Relaxed structures from a DFT study of Si on O's site in HfZrO4 (P-1)

They can include metastable forms and reference structures, such as a clean host or a free molecule. Learned potentials proposed many of the starting structures, and made any amorphous part.

A periodic cell (Hf12O47SiZr12, charge -2), relaxed in r2SCAN:
72
Lattice="-6.0065 5.1987 -5.2178 -6.0416 -5.2094 -5.2139 -3.3502 0.0228 10.493" pbc="T T T"
O -8.439 -0.763 -6.954
Zr -10.252 0.173 -6.745
Hf -7.364 -2.394 -6.342
Hf -7.37 2.819 -6.295
O -9.103 1.765 -6.042
O -10.921 -1.277 -5.268
O -6.455 -3.824 -5.147
O -11.408 1.291 -5.056
O -6.231 1.318 -5.084
O -8.104 -1.72 -4.388
O -8.105 3.477 -4.389
Hf -9.793 -2.805 -4.107
Hf -9.816 2.411 -4.129
Zr -12.029 -0.222 -3.656
Zr -6.924 -0.156 -3.683
Zr -6.775 5.013 -3.676
O -8.668 0.893 -3.408
O -10.417 -1.349 -2.681
O -5.362 -1.323 -2.691
O -5.402 3.683 -2.569
O -5.895 -3.774 -2.43
O -5.846 1.304 -2.445
O -10.974 1.362 -2.445
O -2.513 -0.848 -1.783
O -12.708 -0.879 -1.721
O -7.642 -0.843 -1.744
O -7.603 4.349 -1.731
Zr -9.376 0.238 -1.476
Zr -4.248 0.226 -1.51
Zr -14.436 0.251 -1.37
Hf -6.478 -2.368 -1.031
Hf -6.455 2.786 -1.019
O -3.105 1.824 -0.866
O -8.185 -3.439 -0.763
O -8.186 1.756 -0.774
O -9.941 -1.265 -0.072
O -4.898 -1.254 -0.081
O -10.474 1.303 0.142
O -5.358 1.281 0.161
O -7.193 -1.755 0.912
O -7.196 3.449 0.877
O -11.985 -2.158 1.015
Hf -8.938 2.423 1.129
Hf -8.923 -2.861 1.165
Si -13.325 0.248 1.155
Zr -11.008 -0.241 1.57
Zr -6.025 -0.194 1.571
O -7.773 -4.383 1.828
O -7.776 0.869 1.818
O -2.597 0.888 1.802
O -4.447 -1.357 2.529
O -9.57 3.853 2.549
O -9.464 -1.41 2.606
O -10.107 -3.869 2.749
O -10.044 1.367 2.778
O -4.903 1.383 2.751
O -6.651 -0.697 3.55
Zr -3.307 0.212 3.717
Zr -8.453 0.283 3.78
O -7.487 -3.129 4.199
Hf -5.62 -2.374 4.178
Hf -5.497 2.797 4.207
O -7.296 1.86 4.431
O -9.205 3.894 5.134
O -4.008 -1.29 5.151
O -9.188 -1.165 5.162
O -4.391 1.206 5.329
O -6.338 -1.776 6.101
Hf -8.185 -2.655 6.296
Hf -7.923 2.486 6.373
Zr -5.133 -0.208 6.781
O -6.944 0.792 7.018

A periodic cell (Hf12O47SiZr12), relaxed in r2SCAN:
72
Lattice="-6.0065 5.1987 -5.2178 -6.0416 -5.2094 -5.2139 -3.3502 0.0228 10.493" pbc="T T T"
O -8.425 -0.759 -6.99
Zr -10.234 0.178 -6.695
Hf -7.378 -2.402 -6.329
Hf -7.37 2.845 -6.296
O -9.099 1.773 -6.072
O -10.904 -1.268 -5.283
O -6.433 -3.863 -5.15
O -6.286 1.235 -5.098
O -11.392 1.296 -5.052
O -8.13 -1.739 -4.41
O -8.088 3.465 -4.391
Hf -9.822 -2.817 -4.109
Hf -4.784 2.283 -4.094
Hf -9.806 2.416 -4.114
Zr -12.018 -0.2 -3.65
Zr -6.957 -0.245 -3.671
O -8.677 0.876 -3.401
O -10.442 -1.351 -2.664
O -5.352 -1.365 -2.711
O -5.337 3.716 -2.636
O -5.86 1.295 -2.466
O -5.824 -3.809 -2.449
O -10.97 1.358 -2.421
O -2.505 -0.836 -1.78
O -7.593 4.36 -1.752
O -12.755 -0.887 -1.742
O -7.656 -0.88 -1.746
Zr -9.36 0.248 -1.468
Zr -4.246 0.211 -1.497
Zr -14.465 0.259 -1.415
Hf -6.458 -2.386 -1.037
Hf -6.443 2.812 -1.044
O -3.108 1.807 -0.861
O -8.194 -3.446 -0.754
O -8.155 1.767 -0.778
O -4.895 -1.263 -0.086
O -10.045 -1.259 -0.025
O -5.365 1.279 0.149
O -10.408 1.355 0.161
O -7.2 -1.737 0.89
O -7.16 3.47 0.851
O -12.503 -1.63 0.979
Si -13.213 -0.005 1.012
Hf -8.879 2.472 1.133
Hf -8.911 -2.848 1.161
Zr -0.797 -0.187 1.537
Zr -6.022 -0.199 1.562
Zr -10.842 -0.105 1.625
O -7.775 -4.368 1.821
O -7.778 0.873 1.842
O -2.606 0.888 1.804
O -4.438 -1.355 2.527
O -9.455 -1.401 2.62
O -9.562 3.883 2.553
O -10.129 -3.84 2.736
O -10.006 1.41 2.803
O -4.92 1.398 2.756
O -6.632 -0.716 3.558
Zr -3.317 0.239 3.721
Zr -8.409 0.248 3.804
O -7.476 -3.139 4.226
Hf -5.603 -2.377 4.188
Hf -5.532 2.826 4.172
O -7.274 1.797 4.504
O -9.144 -1.244 5.214
O -4.003 -1.226 5.161
O -9.16 3.866 5.165
O -4.495 1.327 5.375
O -6.309 -1.857 6.15
Hf -8.149 -2.752 6.277
Zr -5.131 -0.202 6.782
O -6.907 0.838 7.028

A periodic cell (Hf12O47SiZr12, charge +2), relaxed in r2SCAN:
72
Lattice="-6.0065 5.1987 -5.2178 -6.0416 -5.2094 -5.2139 -3.3502 0.0228 10.493" pbc="T T T"
O -8.447 -0.812 -6.992
Zr -10.194 0.204 -6.561
Hf -7.39 -2.426 -6.321
Hf -7.385 2.837 -6.325
O -9.073 1.755 -6.017
O -10.964 -1.298 -5.317
O -6.453 -3.866 -5.144
O -6.271 1.217 -5.111
O -11.387 1.285 -5.042
O -8.166 -1.715 -4.416
O -8.109 3.473 -4.409
Hf -9.856 -2.816 -4.122
Hf -9.829 2.419 -4.084
Zr -6.986 -0.242 -3.685
Zr -12.07 -0.198 -3.633
O -8.675 0.892 -3.38
O -5.038 4.043 -2.955
O -10.471 -1.35 -2.683
O -5.377 -1.317 -2.726
O -5.629 -3.845 -2.518
O -5.833 1.477 -2.491
O -10.97 1.364 -2.429
O -2.521 -0.834 -1.781
O -7.498 4.34 -1.812
O -7.655 -0.876 -1.749
O -12.76 -0.849 -1.703
Zr -9.387 0.216 -1.475
Zr -4.256 0.229 -1.509
Zr -14.515 0.24 -1.407
Hf -6.44 -2.384 -1.063
Hf -6.531 2.772 -0.973
O -8.145 -3.498 -0.774
O -3.112 1.788 -0.834
O -8.217 1.75 -0.742
O -4.893 -1.273 -0.099
O -10.03 -1.299 -0.031
O -5.396 1.265 0.145
O -10.514 1.274 0.182
O -7.196 -1.756 0.845
O -12.449 -1.539 0.841
O -7.21 3.449 0.891
Hf -8.902 -2.859 1.123
Si -13.446 -0.186 1.218
Hf -8.939 2.428 1.158
Zr -0.944 -0.183 1.468
Zr -6.036 -0.22 1.552
Zr -10.871 -0.192 1.658
O -7.792 0.854 1.842
O -2.627 0.9 1.812
O -7.79 -4.361 1.852
O -4.424 -1.34 2.533
O -9.583 3.864 2.547
O -9.471 -1.393 2.595
O -10.118 -3.842 2.739
O -4.914 1.375 2.749
O -10.048 1.369 2.792
O -6.676 -0.792 3.528
Zr -3.328 0.223 3.731
Zr -8.415 0.221 3.788
Hf -5.52 2.825 4.133
Hf -5.582 -2.384 4.188
O -7.391 -3.282 4.352
O -7.251 1.768 4.487
O -9.187 3.845 5.122
O -9.155 -1.271 5.187
O -3.996 -1.26 5.153
O -4.474 1.303 5.348
O -6.299 -1.845 6.161
Hf -8.131 -2.723 6.268
Hf -8.111 2.269 6.315
Zr -5.129 -0.203 6.777
O -6.888 0.869 7.029

A periodic cell (Hf12O47SiZr12, charge +4), relaxed in r2SCAN:
72
Lattice="-6.0065 5.1987 -5.2178 -6.0416 -5.2094 -5.2139 -3.3502 0.0228 10.493" pbc="T T T"
O -8.545 -0.827 -7.073
Zr -10.351 0.049 -6.693
O -9.099 1.919 -6.49
Hf -7.457 -2.412 -6.34
Hf -7.187 2.971 -6.18
O -10.962 -1.325 -5.297
O -6.388 -3.934 -5.154
O -6.277 1.293 -5.171
O -11.292 1.255 -5.131
O -8.124 -1.772 -4.43
O -8.104 3.407 -4.403
Hf -5.01 -2.751 -4.223
Hf -9.851 -2.839 -4.121
Hf -9.885 2.448 -4.088
Zr -12.05 -0.24 -3.674
Zr -6.991 -0.184 -3.709
O -8.722 0.86 -3.517
O -10.479 -1.378 -2.721
O -5.387 -1.362 -2.722
O -5.297 3.839 -2.688
O -5.749 -3.897 -2.573
O -5.833 1.346 -2.524
O -10.972 1.369 -2.488
O -7.659 -0.878 -1.799
O -7.641 4.299 -1.78
O -12.732 -0.847 -1.727
O -2.382 -0.723 -1.673
Zr -14.453 0.244 -1.464
Zr -9.384 0.178 -1.531
Zr -4.246 0.187 -1.512
Hf -6.466 -2.384 -1.076
Hf -6.483 2.76 -1.076
O -3.146 1.806 -0.873
O -8.128 -3.529 -0.773
O -8.226 1.742 -0.807
O -9.988 -1.357 -0.13
O -4.886 -1.289 -0.097
O -10.531 1.191 0.112
O -5.412 1.244 0.129
O -7.194 -1.735 0.818
O -7.225 3.461 0.826
O -12.345 -1.786 0.867
Hf -8.884 -2.848 1.087
Hf -8.916 2.423 1.063
Zr -11.042 -0.428 1.455
Zr -6.053 -0.198 1.544
Zr -0.942 -0.225 1.561
O -2.654 0.857 1.813
O -7.713 -4.283 1.888
O -7.884 0.843 1.868
Si -12.043 1.824 2.365
O -9.555 -1.357 2.533
O -4.487 -1.364 2.532
O -10.365 1.541 2.634
O -9.466 3.879 2.601
O -10.068 -3.83 2.734
O -4.962 1.33 2.746
O -6.747 -0.889 3.612
Zr -3.367 0.209 3.737
Zr -8.418 0.199 3.77
Hf -5.57 2.782 4.13
Hf -5.557 -2.484 4.156
O -7.316 1.773 4.442
O -7.3 -3.446 4.626
O -9.194 -1.257 5.154
O -4.138 -1.319 5.197
O -9.046 4.002 5.257
O -4.443 1.263 5.354
Hf -8.026 2.356 6.371
O -6.254 -2.063 6.578
Zr -5.071 -0.13 6.859
O -6.897 0.762 6.989

A periodic cell (Hf12O47SiZr12, charge -1, atomic moments summing to 0.7 μB), relaxed in r2SCAN:
72
Lattice="-6.0065 5.1987 -5.2178 -6.0416 -5.2094 -5.2139 -3.3502 0.0228 10.493" pbc="T T T"
O -8.431 -0.761 -6.976
Zr -10.233 0.188 -6.724
Hf -7.382 -2.406 -6.344
Hf -7.361 2.821 -6.299
O -9.1 1.771 -6.062
O -10.911 -1.272 -5.296
O -6.462 -3.842 -5.141
O -11.395 1.29 -5.06
O -6.266 1.272 -5.094
O -8.123 -1.732 -4.395
O -8.099 3.471 -4.392
Hf -4.862 -2.683 -4.177
Hf -9.817 -2.813 -4.107
Hf -9.819 2.42 -4.122
Zr -12.021 -0.221 -3.657
Zr -6.963 -0.19 -3.683
O -8.682 0.889 -3.409
O -10.433 -1.349 -2.679
O -5.375 -1.317 -2.685
O -5.32 3.745 -2.655
O -5.842 1.329 -2.47
O -5.862 -3.781 -2.449
O -10.981 1.358 -2.43
O -12.746 -0.918 -1.752
O -2.503 -0.846 -1.769
O -7.587 4.353 -1.768
O -7.658 -0.859 -1.746
Zr -9.374 0.242 -1.473
Zr -4.245 0.215 -1.501
Zr -14.447 0.232 -1.38
Hf -6.44 2.815 -1.057
Hf -6.479 -2.375 -1.03
O -3.115 1.817 -0.868
O -8.182 -3.462 -0.758
O -8.162 1.765 -0.79
O -9.974 -1.275 -0.056
O -4.897 -1.261 -0.082
O -10.431 1.319 0.154
O -5.368 1.28 0.151
O -7.179 3.465 0.839
O -7.196 -1.755 0.895
O -12.206 -1.985 0.993
Si -13.221 0.258 1.06
Hf -8.898 2.439 1.122
Hf -8.912 -2.877 1.162
Zr -0.794 -0.185 1.518
Zr -10.907 -0.205 1.582
Zr -6.022 -0.199 1.565
O -7.766 -4.379 1.84
O -7.778 0.861 1.817
O -2.611 0.882 1.797
O -4.439 -1.356 2.529
O -9.455 -1.438 2.609
O -9.563 3.85 2.55
O -10.122 -3.871 2.746
O -10.03 1.37 2.781
O -4.913 1.38 2.759
O -6.658 -0.733 3.539
Zr -3.32 0.22 3.717
Zr -8.448 0.249 3.78
Hf -5.623 -2.381 4.193
Hf -5.538 2.807 4.218
O -7.479 -3.162 4.251
O -7.301 1.794 4.449
O -4.01 -1.269 5.154
O -9.191 -1.198 5.174
O -9.182 3.872 5.153
O -4.438 1.251 5.355
O -6.337 -1.807 6.13
Hf -8.016 2.361 6.38
Zr -5.128 -0.22 6.785
O -6.939 0.767 7.02

A periodic cell (Hf12O47SiZr12, charge +1, atomic moments summing to 0.6 μB), relaxed in r2SCAN:
72
Lattice="-6.0065 5.1987 -5.2178 -6.0416 -5.2094 -5.2139 -3.3502 0.0228 10.493" pbc="T T T"
O -8.429 -0.768 -6.978
Zr -10.213 0.222 -6.606
Hf -7.386 -2.411 -6.336
Hf -7.383 2.839 -6.327
O -9.094 1.782 -6.036
O -10.956 -1.295 -5.334
O -6.451 -3.866 -5.146
O -6.289 1.213 -5.116
O -11.393 1.291 -5.042
O -8.159 -1.725 -4.412
O -8.107 3.471 -4.399
Hf -9.853 -2.815 -4.121
Hf -9.826 2.42 -4.09
Zr -6.983 -0.245 -3.687
Zr -12.057 -0.197 -3.64
O -8.68 0.887 -3.39
O -5.024 4.038 -2.975
O -10.468 -1.351 -2.689
O -5.376 -1.316 -2.714
O -5.747 -3.812 -2.485
O -5.836 1.471 -2.49
O -10.979 1.359 -2.425
O -2.517 -0.824 -1.769
O -7.493 4.342 -1.812
O -12.757 -0.867 -1.71
O -7.657 -0.867 -1.746
Zr -9.39 0.221 -1.471
Zr -4.257 0.225 -1.51
Zr -14.491 0.237 -1.39
Hf -6.458 -2.38 -1.052
Hf -6.514 2.778 -0.985
O -3.118 1.803 -0.853
O -8.166 -3.488 -0.768
O -8.198 1.756 -0.752
O -4.898 -1.267 -0.091
O -10.029 -1.283 -0.048
O -5.392 1.266 0.148
O -10.473 1.315 0.167
O -7.201 -1.757 0.865
O -12.441 -1.708 0.891
O -7.196 3.452 0.885
Hf -8.92 -2.857 1.143
Si -13.342 -0.184 1.165
Hf -8.923 2.437 1.158
Zr -0.903 -0.178 1.468
Zr -6.036 -0.22 1.563
Zr -10.871 -0.145 1.639
O -7.79 0.846 1.83
O -2.627 0.888 1.799
O -7.784 -4.359 1.853
O -4.423 -1.349 2.537
O -9.578 3.875 2.542
O -9.462 -1.425 2.606
O -10.132 -3.854 2.741
O -10.02 1.401 2.795
O -4.911 1.374 2.756
O -6.667 -0.778 3.541
Zr -3.322 0.226 3.723
Zr -8.439 0.206 3.779
Hf -5.591 -2.387 4.198
Hf -5.538 2.817 4.16
O -7.412 -3.25 4.347
O -7.279 1.756 4.462
O -9.204 3.849 5.117
O -9.157 -1.273 5.2
O -3.995 -1.248 5.155
O -4.479 1.299 5.356
O -6.294 -1.873 6.181
Hf -8.138 -2.747 6.302
Hf -8.105 2.271 6.32
Zr -5.13 -0.205 6.782
O -6.921 0.813 7.013

A periodic cell (Hf12O47SiZr12, charge +3, atomic moments summing to 0.6 μB), relaxed in r2SCAN:
72
Lattice="-6.0065 5.1987 -5.2178 -6.0416 -5.2094 -5.2139 -3.3502 0.0228 10.493" pbc="T T T"
O -8.484 -0.805 -7.037
Zr -10.222 0.22 -6.575
Hf -7.403 -2.409 -6.312
Hf -7.342 2.832 -6.295
O -9.048 1.77 -6.049
O -10.961 -1.282 -5.329
O -6.404 -3.89 -5.137
O -6.273 1.243 -5.109
O -11.365 1.294 -5.05
O -8.17 -1.712 -4.43
O -8.038 3.46 -4.404
Hf -9.879 -2.797 -4.126
Hf -9.816 2.425 -4.089
Zr -6.991 -0.244 -3.676
Zr -12.059 -0.192 -3.646
O -8.671 0.898 -3.387
O -5.053 4.025 -2.932
O -10.479 -1.343 -2.691
O -5.374 -1.32 -2.718
O -5.64 -3.837 -2.515
O -5.828 1.447 -2.474
O -10.969 1.373 -2.443
O -7.664 -0.873 -1.757
O -7.513 4.357 -1.782
O -12.758 -0.813 -1.698
O -2.479 -0.833 -1.745
Zr -9.396 0.219 -1.481
Zr -4.241 0.205 -1.485
Hf -6.45 -2.373 -1.059
Hf -6.537 2.763 -0.97
O -8.161 -3.477 -0.793
O -3.105 1.786 -0.834
O -8.224 1.755 -0.743
O -4.88 -1.275 -0.086
O -10.055 -1.296 -0.039
O -5.393 1.269 0.146
O -10.516 1.272 0.175
O -7.2 -1.746 0.837
O -12.451 -1.612 0.856
O -7.195 3.437 0.903
Hf -8.918 -2.828 1.092
Si -13.57 -0.363 1.075
Hf -8.93 2.422 1.163
Zr -1.013 -0.147 1.53
Zr -10.898 -0.186 1.638
Zr -6.032 -0.219 1.557
O -7.794 -4.348 1.803
O -7.793 0.848 1.84
O -2.66 0.91 1.818
O -4.404 -1.337 2.538
O -9.497 -1.369 2.576
O -9.553 3.862 2.59
O -10.122 -3.817 2.723
O -10.058 1.37 2.786
O -4.932 1.38 2.75
O -6.671 -0.797 3.529
Zr -8.507 -4.891 3.712
Zr -8.415 0.213 3.774
Zr -3.362 0.233 3.759
Hf -5.548 2.82 4.124
Hf -5.573 -2.388 4.189
O -7.391 -3.274 4.347
O -7.266 1.756 4.489
O -9.157 -1.266 5.19
O -3.996 -1.261 5.178
O -8.979 3.955 5.218
O -4.489 1.298 5.347
O -6.289 -1.879 6.184
Hf -8.129 -2.71 6.275
Hf -8.092 2.192 6.362
Zr -5.118 -0.227 6.793
O -6.883 0.804 7.04

A periodic cell (Hf12O47SiZr12, charge +6), relaxed in r2SCAN:
72
Lattice="-6.0065 5.1987 -5.2178 -6.0416 -5.2094 -5.2139 -3.3502 0.0228 10.493" pbc="T T T"
O -8.525 -0.906 -7.057
Zr -10.29 0.19 -6.725
Hf -7.394 2.836 -6.319
Hf -7.407 -2.359 -6.195
O -9.047 1.692 -6.062
O -10.956 -1.251 -5.32
O -6.325 -3.893 -5.12
O -11.371 1.291 -5.13
O -6.199 1.363 -5.092
O -8.142 3.548 -4.512
O -8.138 -1.674 -4.386
Hf -9.803 2.422 -4.183
Hf -9.861 -2.776 -4.111
Hf -4.977 -2.802 -4.044
Zr -12.019 -0.099 -3.701
Zr -6.917 -0.129 -3.679
O -8.614 0.958 -3.376
O -10.545 -1.294 -2.651
O -5.35 -1.327 -2.697
O -5.339 3.9 -2.712
O -10.93 1.41 -2.568
O -5.839 -3.836 -2.496
O -5.811 1.41 -2.47
O -2.621 -0.996 -2.052
O -7.679 4.299 -1.767
O -7.614 -0.815 -1.741
Zr -9.319 0.211 -1.524
Zr -4.257 0.249 -1.515
O -12.678 -0.476 -1.441
Hf -11.478 -2.365 -1.032
Hf -6.445 -2.339 -1.04
Hf -6.481 2.821 -1.044
O -3.031 1.708 -0.761
O -8.13 -3.455 -0.744
O -8.352 1.829 -0.678
O -4.876 -1.224 -0.106
O -9.91 -1.283 0.031
Si -12.47 0.371 0.035
O -10.893 1.037 0.029
O -5.402 1.325 0.135
O -12.363 -1.242 0.759
O -7.118 -1.742 0.908
O -7.175 3.495 0.966
Hf -8.827 -2.77 1.098
Hf -8.827 2.481 1.198
Zr -0.963 -0.223 1.546
Zr -5.997 -0.134 1.532
O -12.876 0.964 1.641
O -7.799 -4.335 1.883
Zr -10.763 -0.269 1.862
O -7.78 0.859 1.887
O -2.612 0.961 1.872
O -4.401 -1.294 2.507
O -9.553 3.944 2.573
O -10.185 -3.786 2.728
O -9.386 -1.407 2.719
O -4.923 1.416 2.747
O -10.017 1.415 2.779
Zr -8.736 -4.957 3.65
O -6.658 -0.798 3.655
Zr -3.315 0.298 3.711
Zr -8.332 0.324 3.879
Hf -5.457 -2.33 3.952
O -7.228 1.971 4.464
O -7.246 -3.424 4.615
O -9.135 4.027 5.161
O -4.315 -1.382 5.318
O -9.101 -1.221 5.252
O -4.447 1.356 5.322
Hf -8.074 2.52 6.355
Zr -5.122 -0.003 6.8
O -6.886 0.957 6.964

A periodic cell (Hf12O47SiZr12, charge +5, atomic moments summing to 0.5 μB), relaxed in r2SCAN:
72
Lattice="-6.0065 5.1987 -5.2178 -6.0416 -5.2094 -5.2139 -3.3502 0.0228 10.493" pbc="T T T"
O -8.519 -0.898 -7.047
Zr -10.285 0.205 -6.727
Hf -7.395 2.845 -6.298
Hf -7.396 -2.376 -6.197
O -9.054 1.716 -6.061
O -10.951 -1.238 -5.316
O -6.294 -3.864 -5.117
O -11.37 1.299 -5.114
O -6.206 1.367 -5.087
O -8.113 3.53 -4.46
O -8.141 -1.667 -4.383
Hf -9.806 2.439 -4.158
Hf -9.854 -2.777 -4.103
Hf -4.857 -2.72 -4.066
Zr -12.014 -0.091 -3.683
Zr -6.922 -0.132 -3.677
O -8.636 0.946 -3.376
O -5.344 -1.29 -2.693
O -5.322 3.911 -2.714
O -10.536 -1.296 -2.648
O -5.789 -3.8 -2.5
O -10.946 1.428 -2.532
O -5.832 1.43 -2.469
O -2.575 -0.908 -1.93
O -7.645 4.324 -1.759
O -7.625 -0.822 -1.746
O -12.683 -0.525 -1.46
Zr -9.329 0.217 -1.517
Zr -4.258 0.27 -1.504
Hf -11.479 -2.386 -1.034
Hf -6.449 -2.341 -1.045
Hf -6.472 2.835 -1.042
O -8.141 -3.459 -0.752
O -3.043 1.739 -0.751
O -8.33 1.819 -0.681
O -4.88 -1.224 -0.098
O -9.918 -1.296 0.024
Si -12.487 0.329 0.012
O -10.906 1.018 0.029
O -5.401 1.328 0.138
O -12.362 -1.28 0.748
O -7.143 -1.747 0.892
O -7.157 3.49 0.977
Hf -8.857 -2.794 1.095
Hf -8.813 2.487 1.193
Zr -6.008 -0.156 1.531
Zr -0.934 -0.185 1.541
O -12.882 0.909 1.618
O -7.806 -4.345 1.874
Zr -10.779 -0.267 1.857
O -7.786 0.86 1.879
O -2.607 0.955 1.863
O -4.411 -1.296 2.517
O -9.585 3.922 2.549
O -10.211 -3.796 2.718
O -9.396 -1.412 2.709
O -4.919 1.407 2.746
O -10.02 1.407 2.788
Zr -8.778 -4.94 3.631
O -6.673 -0.797 3.585
Zr -3.321 0.268 3.72
Zr -8.342 0.321 3.875
Hf -5.497 -2.311 4.03
O -7.231 1.949 4.466
O -7.272 -3.496 4.559
O -4.172 -1.343 5.233
O -9.116 -1.204 5.239
O -9.132 4.039 5.152
O -4.467 1.326 5.332
Hf -8.071 2.516 6.362
Zr -5.206 -0.122 6.747
O -6.891 0.99 7

A periodic cell (Hf12O47SiZr12, charge -2), relaxed in r2SCAN:
72
Lattice="-6.0065 5.1987 -5.2178 -6.0416 -5.2094 -5.2139 -3.3502 0.0228 10.493" pbc="T T T"
O -8.543 -0.844 -7.048
Zr -10.291 0.292 -6.764
Hf -7.372 -2.343 -6.352
Hf -7.343 2.81 -6.261
O -9.017 1.706 -5.963
O -10.935 -1.212 -5.317
O -6.347 -4.002 -5.217
O -11.38 1.31 -5.077
O -6.215 1.269 -5.081
O -8.106 -1.711 -4.4
O -8.075 3.41 -4.359
Hf -9.796 -2.76 -4.08
Hf -9.805 2.382 -4.083
Zr -12.05 -0.21 -3.688
Zr -6.847 -0.276 -3.645
O -8.641 0.904 -3.343
Si -4.917 -1.512 -2.654
O -10.479 -1.342 -2.692
O -5.313 3.839 -2.717
O -5.994 -4.041 -2.475
O -10.974 1.346 -2.486
O -5.816 1.408 -2.42
O -12.801 -0.899 -1.789
O -7.662 4.301 -1.775
O -7.703 -0.901 -1.711
O -2.375 -0.765 -1.668
Zr -14.562 0.168 -1.566
Zr -9.347 0.231 -1.498
Zr -4.229 0.35 -1.313
Hf -6.455 2.851 -1.057
Hf -6.499 -2.398 -0.976
O -8.266 -3.45 -0.799
O -8.166 1.748 -0.756
O -3.05 1.906 -0.772
O -10.051 -1.291 -0.088
O -4.895 -1.195 0.112
O -10.496 1.277 0.132
O -5.391 1.373 0.219
O -12.363 -1.706 0.822
O -7.205 3.469 0.845
O -7.252 -1.735 0.91
Hf -8.978 -2.82 1.107
Hf -8.934 2.404 1.107
Zr -11.148 -0.223 1.535
Zr -0.907 -0.23 1.521
Zr -6.032 -0.191 1.594
O -7.816 -4.385 1.731
O -12.922 0.789 1.769
O -2.675 0.849 1.769
O -7.78 0.897 1.836
O -9.589 -1.323 2.485
O -9.562 3.857 2.518
O -4.43 -1.366 2.587
O -10.062 -3.797 2.727
O -10.083 1.387 2.774
O -4.935 1.369 2.784
O -6.736 -0.826 3.492
Zr -3.361 0.219 3.747
Zr -8.497 0.248 3.758
Hf -5.549 -2.365 4.135
O -7.289 -3.463 4.222
Hf -5.579 2.825 4.174
O -7.273 1.731 4.483
O -9.175 -1.279 5.024
O -3.961 -1.266 5.143
O -9.094 3.925 5.158
O -4.518 1.264 5.374
O -6.247 -1.801 5.99
Hf -8.043 -3.037 6.1
Hf -8.029 2.4 6.397
Zr -5.222 -0.217 6.801
O -6.744 1.062 7.161

A periodic cell (Hf12O47SiZr12), relaxed in r2SCAN:
72
Lattice="-6.0065 5.1987 -5.2178 -6.0416 -5.2094 -5.2139 -3.3502 0.0228 10.493" pbc="T T T"
O -8.571 -0.835 -7.055
Zr -10.307 0.418 -6.845
Hf -7.401 -2.335 -6.35
Hf -7.298 2.747 -6.231
O -8.886 1.574 -5.834
O -6.337 -3.987 -5.261
O -10.954 -1.174 -5.324
O -6.221 1.273 -5.072
O -11.39 1.342 -5.015
O -8.119 -1.69 -4.422
O -8.126 3.515 -4.436
Hf -9.838 -2.748 -4.096
Hf -9.792 2.389 -4.064
Zr -12.039 -0.198 -3.679
Zr -6.915 -0.226 -3.688
O -8.566 0.928 -3.324
O -10.442 -1.327 -2.683
O -5.357 3.864 -2.723
O -6.048 -3.817 -2.612
O -10.89 1.333 -2.461
O -5.845 1.379 -2.439
Si -4.254 -2.079 -2.211
O -2.807 -1.13 -1.851
O -12.794 -0.887 -1.769
O -7.529 -0.854 -1.771
O -7.658 4.355 -1.799
Zr -14.547 0.19 -1.555
Zr -9.318 0.236 -1.458
Zr -4.362 0.397 -1.37
Hf -6.472 2.912 -1.05
Hf -6.461 -2.373 -0.914
O -8.218 -3.449 -0.756
O -3.041 1.783 -0.789
O -8.172 1.77 -0.743
O -10.023 -1.267 -0.075
O -4.929 -1.093 0.127
O -10.494 1.299 0.148
O -5.41 1.422 0.183
O -7.232 3.506 0.846
O -12.291 -1.827 0.873
O -7.257 -1.725 0.926
Hf -8.976 -2.816 1.127
Hf -8.949 2.428 1.122
Zr -11.17 -0.222 1.54
Zr -0.909 -0.176 1.504
Zr -6.046 -0.154 1.616
O -13.012 0.649 1.578
O -7.832 -4.375 1.767
O -7.802 0.911 1.844
O -2.683 0.906 1.783
O -4.431 -1.356 2.582
O -9.58 -1.347 2.558
O -9.694 3.886 2.569
O -10.157 -3.832 2.716
O -10.091 1.37 2.781
O -4.95 1.396 2.761
O -6.74 -0.817 3.49
Zr -3.349 0.261 3.724
Zr -8.479 0.24 3.757
Hf -5.528 -2.359 4.126
O -7.264 -3.456 4.228
Hf -5.575 2.836 4.168
O -7.3 1.766 4.461
O -9.152 -1.275 5.171
O -3.968 -1.243 5.152
O -9.107 3.921 5.15
O -4.515 1.278 5.339
O -6.305 -1.717 5.939
Hf -8.038 -2.938 6.067
Hf -8.016 2.436 6.383
Zr -5.196 -0.185 6.712
O -6.91 0.882 7.124
